Relaxed point defects in YHo3Be4Si4 (P-3m1)

Each is one defect in a periodic cell, named by the atoms that it adds and removes. Nearby atoms may have rearranged, and its site needn't be the most stable one. Unless it was free, the lattice is the bulk crystal's, which may come from another functional.

One Ho vacancy (Be28Ho20Si28Y7), relaxed in r2SCAN:
83
Lattice="-7.7218 -6.6873 0 9.6522 -3.3436 0 0 0 16.021" pbc="T T T"
Y -3.864 -6.689 0
Y 0.003 -6.689 0
Y 3.861 -6.691 0
Y -1.93 -3.34 0
Y 1.928 -3.342 0
Y 5.794 -3.342 0
Y 0 0 0
Si 0.001 -8.916 2.034
Be -1.929 -7.803 2.028
Be 1.93 -7.802 2.031
Si -5.792 -5.574 2.034
Si -1.93 -5.573 2.035
Si 1.93 -5.57 2.026
Si 5.789 -5.575 2.026
Be -3.862 -4.459 2.028
Be 0 -4.457 2.028
Be 3.861 -4.458 2.032
Be 7.722 -4.459 2.031
Si 0 -2.228 2.034
Si 3.864 -2.23 2.026
Be 1.93 -1.114 2.031
Ho -3.857 -6.695 4.027
Ho 0.005 -6.68 4.027
Ho 3.853 -6.683 4.022
Ho 5.792 -3.353 4.022
Ho -1.94 -3.343 4.027
Ho 1.938 -3.339 4.022
Ho 0 0 4.054
Be 0.009 -8.923 5.993
Si -1.92 -7.804 6.03
Si 1.93 -7.786 5.991
Be -5.802 -5.577 5.993
Be -1.93 -5.573 6.023
Be 1.928 -5.575 6.012
Be 5.795 -5.573 6.012
Si -3.868 -4.466 6.03
Si 3.861 -4.458 6.022
Si 7.708 -4.466 5.991
Si -0.004 -4.448 6.03
Be 0.001 -2.217 5.993
Be 3.86 -2.226 6.012
Si 1.944 -1.122 5.991
Ho -3.848 -6.686 8.011
Ho -0.008 -6.676 8.011
Ho 3.867 -6.675 8.01
Ho -1.936 -3.356 8.011
Ho 1.938 -3.355 8.01
Ho 5.778 -3.345 8.01
Si -0.014 -8.909 10.03
Be -1.929 -7.805 10.009
Be 1.929 -7.813 10.028
Si -5.778 -5.565 10.03
Si -1.93 -5.573 9.999
Si 1.934 -5.583 9.991
Si 5.798 -5.565 9.991
Be -3.864 -4.457 10.009
Be 0.002 -4.456 10.009
Be 3.861 -4.458 9.998
Be 7.732 -4.453 10.028
Si 0 -2.245 10.03
Si 3.85 -2.227 9.991
Be 1.921 -1.108 10.028
Ho -3.861 -6.678 11.999
Ho -0.007 -6.692 11.999
Ho 3.87 -6.688 11.994
Ho 1.925 -3.351 11.994
Ho -1.922 -3.348 11.999
Ho 5.787 -3.335 11.994
Ho 0 0 11.967
Be 0 -8.917 13.99
Si -1.933 -7.801 13.995
Si 1.931 -7.803 13.987
Be -5.792 -5.572 13.99
Be -1.93 -5.573 13.989
Be 1.93 -5.574 13.993
Be 5.793 -5.572 13.993
Si -3.859 -4.456 13.995
Si 0.001 -4.461 13.995
Si 3.861 -4.458 13.986
Si 7.722 -4.457 13.987
Be 0.001 -2.229 13.99
Be 3.859 -2.228 13.993
Si 1.929 -1.114 13.987

One Y vacancy (Be28Ho21Si28Y6), relaxed in r2SCAN:
83
Lattice="-7.7218 -6.6873 0 9.6522 -3.3436 0 0 0 16.021" pbc="T T T"
Y -3.856 -6.687 0.001
Y -0.003 -6.683 0.001
Y 3.863 -6.683 -0.001
Y -1.932 -3.348 0.001
Y 1.933 -3.347 -0.001
Y 5.786 -3.344 -0.001
Be -1.928 -7.805 2.032
Si -1.93 -5.573 2.02
Si 1.934 -5.583 2.013
Si 5.798 -5.565 2.013
Be -3.865 -4.458 2.032
Be 0.002 -4.455 2.032
Be 3.861 -4.458 2.022
Si 3.851 -2.227 2.013
Si -0.012 -8.909 2.058
Be 1.93 -7.813 2.06
Si -5.78 -5.566 2.058
Be 7.732 -4.453 2.06
Si 0 -2.243 2.058
Be 1.921 -1.108 2.06
Ho -3.86 -6.679 4.018
Ho -0.008 -6.691 4.018
Ho 3.87 -6.686 4.012
Ho 1.926 -3.352 4.012
Ho -1.923 -3.349 4.018
Ho 5.786 -3.336 4.012
Ho 0 0 3.988
Be 0 -8.917 6.015
Si -1.933 -7.801 6.019
Si 1.931 -7.802 6.011
Be -5.792 -5.572 6.015
Be -1.93 -5.573 6.014
Be 1.93 -5.574 6.018
Be 5.793 -5.572 6.018
Si -3.859 -4.456 6.019
Si 0.001 -4.461 6.019
Si 3.861 -4.458 6.011
Si 7.722 -4.458 6.011
Be 0 -2.229 6.015
Be 3.86 -2.228 6.018
Si 1.93 -1.115 6.011
Ho -3.864 -6.689 8.011
Ho 0.003 -6.689 8.011
Ho 3.861 -6.691 8.011
Ho -1.93 -3.34 8.011
Ho 1.927 -3.341 8.011
Ho 5.795 -3.342 8.011
Ho 0 0 8.011
Si 0.001 -8.916 10.01
Be -1.929 -7.803 10.003
Be 1.93 -7.802 10.006
Si -5.792 -5.573 10.01
Si -1.93 -5.573 10.01
Si 1.93 -5.57 10.002
Si 5.789 -5.575 10.002
Be -3.862 -4.459 10.003
Be 0 -4.457 10.003
Be 3.861 -4.458 10.007
Be 7.722 -4.459 10.006
Si 0 -2.229 10.01
Si 3.864 -2.23 10.002
Be 1.931 -1.114 10.006
Ho -3.855 -6.695 12.009
Ho 0.004 -6.679 12.009
Ho 3.854 -6.682 12.003
Ho 5.79 -3.352 12.003
Ho -1.94 -3.344 12.009
Ho 1.938 -3.34 12.003
Ho 0 0 12.033
Be 0.009 -8.923 13.961
Si -1.92 -7.804 14.008
Si 1.931 -7.788 13.963
Be -5.801 -5.578 13.961
Be -1.93 -5.573 13.999
Be 1.929 -5.576 13.989
Be 5.795 -5.573 13.989
Si -3.868 -4.466 14.008
Si 3.861 -4.458 14.001
Si 7.71 -4.465 13.963
Si -0.004 -4.448 14.008
Be 0.001 -2.218 13.961
Be 3.859 -2.226 13.989
Si 1.942 -1.121 13.963

One Be vacancy (Be27Ho21Si28Y7), relaxed in r2SCAN:
83
Lattice="-7.7218 -6.6873 0 9.6522 -3.3436 0 0 0 16.021" pbc="T T T"
Si 0.001 -8.916 2.029
Be -1.93 -7.802 2.03
Be 1.93 -7.802 2.03
Si -5.792 -5.572 2.029
Si -1.931 -5.572 2.029
Si 1.93 -5.574 2.029
Si 5.792 -5.573 2.029
Be -3.861 -4.457 2.03
Be -0.001 -4.459 2.03
Be 3.86 -4.458 2.03
Be 7.723 -4.459 2.03
Si 0 -2.23 2.029
Si 3.861 -2.229 2.029
Be 1.931 -1.114 2.03
Ho -3.861 -6.687 4.026
Ho -0.001 -6.687 4.025
Ho 3.862 -6.686 4.025
Ho -1.93 -3.344 4.026
Ho 1.931 -3.344 4.026
Ho 5.791 -3.343 4.026
Ho 0 -0.001 4.025
Be 0.003 -8.914 6.031
Si -1.928 -7.798 6.029
Si 1.93 -7.802 6.033
Be -5.795 -5.571 6.031
Be -1.932 -5.571 6.021
Be 1.931 -5.577 6.031
Be 5.794 -5.572 6.021
Si -3.862 -4.457 6.027
Si -0.001 -4.46 6.027
Si 3.863 -4.462 6.029
Si 7.723 -4.458 6.027
Be -0.001 -2.232 6.021
Be 3.861 -2.229 6.027
Si 1.926 -1.114 6.029
Ho -3.862 -6.688 8.023
Ho -1.93 -3.344 8.015
Ho 1.932 -3.344 8.023
Ho 5.791 -3.343 8.023
Ho 1.929 -10.027 8.054
Ho 0.004 -6.688 8.054
Ho 3.858 -6.691 8.054
Si -0.046 -8.936 10.006
Be -1.941 -7.804 10.006
Si -5.751 -5.603 10.006
Si -1.918 -5.565 10.006
Si 5.792 -5.588 10.006
Si 1.937 -5.523 10.006
Be -3.851 -4.474 10.006
Be 7.703 -4.459 10.006
Be 0.009 -4.442 10.006
Be 3.864 -4.448 10.006
Si -0.013 -2.222 10.006
Si 3.861 -2.229 10.006
Be 1.937 -1.123 10.006
Ho 1.929 -10.027 11.959
Ho -3.862 -6.688 11.989
Ho 0.004 -6.688 11.959
Ho 3.859 -6.691 11.959
Ho -1.93 -3.344 11.998
Ho 1.932 -3.344 11.989
Ho 5.791 -3.343 11.989
Be 0.003 -8.914 13.974
Si -1.928 -7.798 13.978
Si 1.93 -7.802 13.975
Be -5.795 -5.571 13.974
Be -1.932 -5.571 13.984
Be 1.931 -5.577 13.974
Be 5.794 -5.572 13.984
Si -3.862 -4.457 13.98
Si -0.001 -4.46 13.98
Si 3.863 -4.462 13.978
Si 7.723 -4.458 13.98
Be -0.001 -2.232 13.984
Be 3.861 -2.229 13.978
Si 1.926 -1.114 13.978
Y -3.861 -6.688 16.014
Y -0.001 -6.687 16.014
Y 3.861 -6.687 16.014
Y -1.93 -3.344 16.014
Y 1.931 -3.343 16.014
Y 5.791 -3.344 16.014
Y 0 -0.001 16.014

One Si vacancy (Be28Ho21Si27Y7), relaxed in r2SCAN:
83
Lattice="-7.7218 -6.6873 0 9.6522 -3.3436 0 0 0 16.021" pbc="T T T"
Y -3.87 -6.683 0.016
Y -0.024 -6.676 0.013
Y 3.882 -6.672 0.013
Y 1.931 -3.353 0.016
Y -1.93 -3.344 0.014
Y 5.8 -3.338 0.016
Y 0.003 -0.026 0.013
Si 0.004 -8.913 2.027
Be -1.932 -7.799 2.035
Be 1.93 -7.802 2.009
Si -5.796 -5.57 2.027
Si -1.932 -5.572 2.034
Si 1.931 -5.578 2.027
Si 5.792 -5.571 2.034
Be -3.862 -4.456 2.035
Be -0.001 -4.46 2.035
Be 3.864 -4.458 2.035
Be 7.724 -4.458 2.035
Si 0.001 -2.231 2.034
Si 3.861 -2.229 2.037
Be 1.929 -1.117 2.035
Ho -3.863 -6.688 4.022
Ho 0 -6.688 4.022
Ho 3.861 -6.687 4.022
Ho -1.93 -3.344 4.023
Ho 1.932 -3.345 4.022
Ho 5.792 -3.342 4.022
Ho 0.001 0 4.022
Be 0 -8.916 6.016
Si -1.931 -7.801 6.015
Si 1.93 -7.802 6.016
Be -5.791 -5.573 6.016
Be -1.93 -5.573 6.015
Be 1.93 -5.573 6.016
Be 5.791 -5.573 6.015
Si -3.861 -4.457 6.015
Si -0.001 -4.459 6.015
Si 3.861 -4.458 6.015
Si 7.723 -4.458 6.015
Be 0 -2.229 6.015
Be 3.861 -2.229 6.015
Si 1.93 -1.115 6.015
Ho -3.863 -6.688 8.008
Ho -0.001 -6.688 8.009
Ho 3.861 -6.686 8.009
Ho -1.93 -3.344 8.006
Ho 1.932 -3.345 8.008
Ho 5.792 -3.342 8.008
Ho 0.001 0 8.009
Si 0.004 -8.913 10.009
Be -1.932 -7.798 10.002
Be 1.93 -7.802 10.026
Si -5.796 -5.57 10.009
Si -1.932 -5.572 10.001
Si 1.931 -5.578 10.009
Si 5.793 -5.571 10.001
Be -3.862 -4.456 10.002
Be -0.001 -4.46 10.002
Be 3.865 -4.458 10.002
Be 7.724 -4.458 10.002
Si 0 -2.231 10.001
Si 3.861 -2.229 9.999
Be 1.929 -1.118 10.002
Ho -3.869 -6.683 11.986
Ho -0.026 -6.675 11.988
Ho 3.884 -6.67 11.988
Ho 1.931 -3.352 11.986
Ho -1.93 -3.344 11.989
Ho 5.799 -3.339 11.986
Ho 0.003 -0.029 11.988
Be -0.058 -8.948 13.992
Si -1.924 -7.793 13.992
Be -5.735 -5.607 13.992
Be -1.954 -5.57 13.991
Be 5.805 -5.554 13.991
Be 1.932 -5.507 13.992
Si -0.013 -4.479 13.992
Si 3.865 -4.469 13.992
Si 7.746 -4.459 13.992
Si -3.873 -4.437 13.992
Be 0.009 -2.251 13.991
Be 3.861 -2.229 13.991
Si 1.919 -1.113 13.992
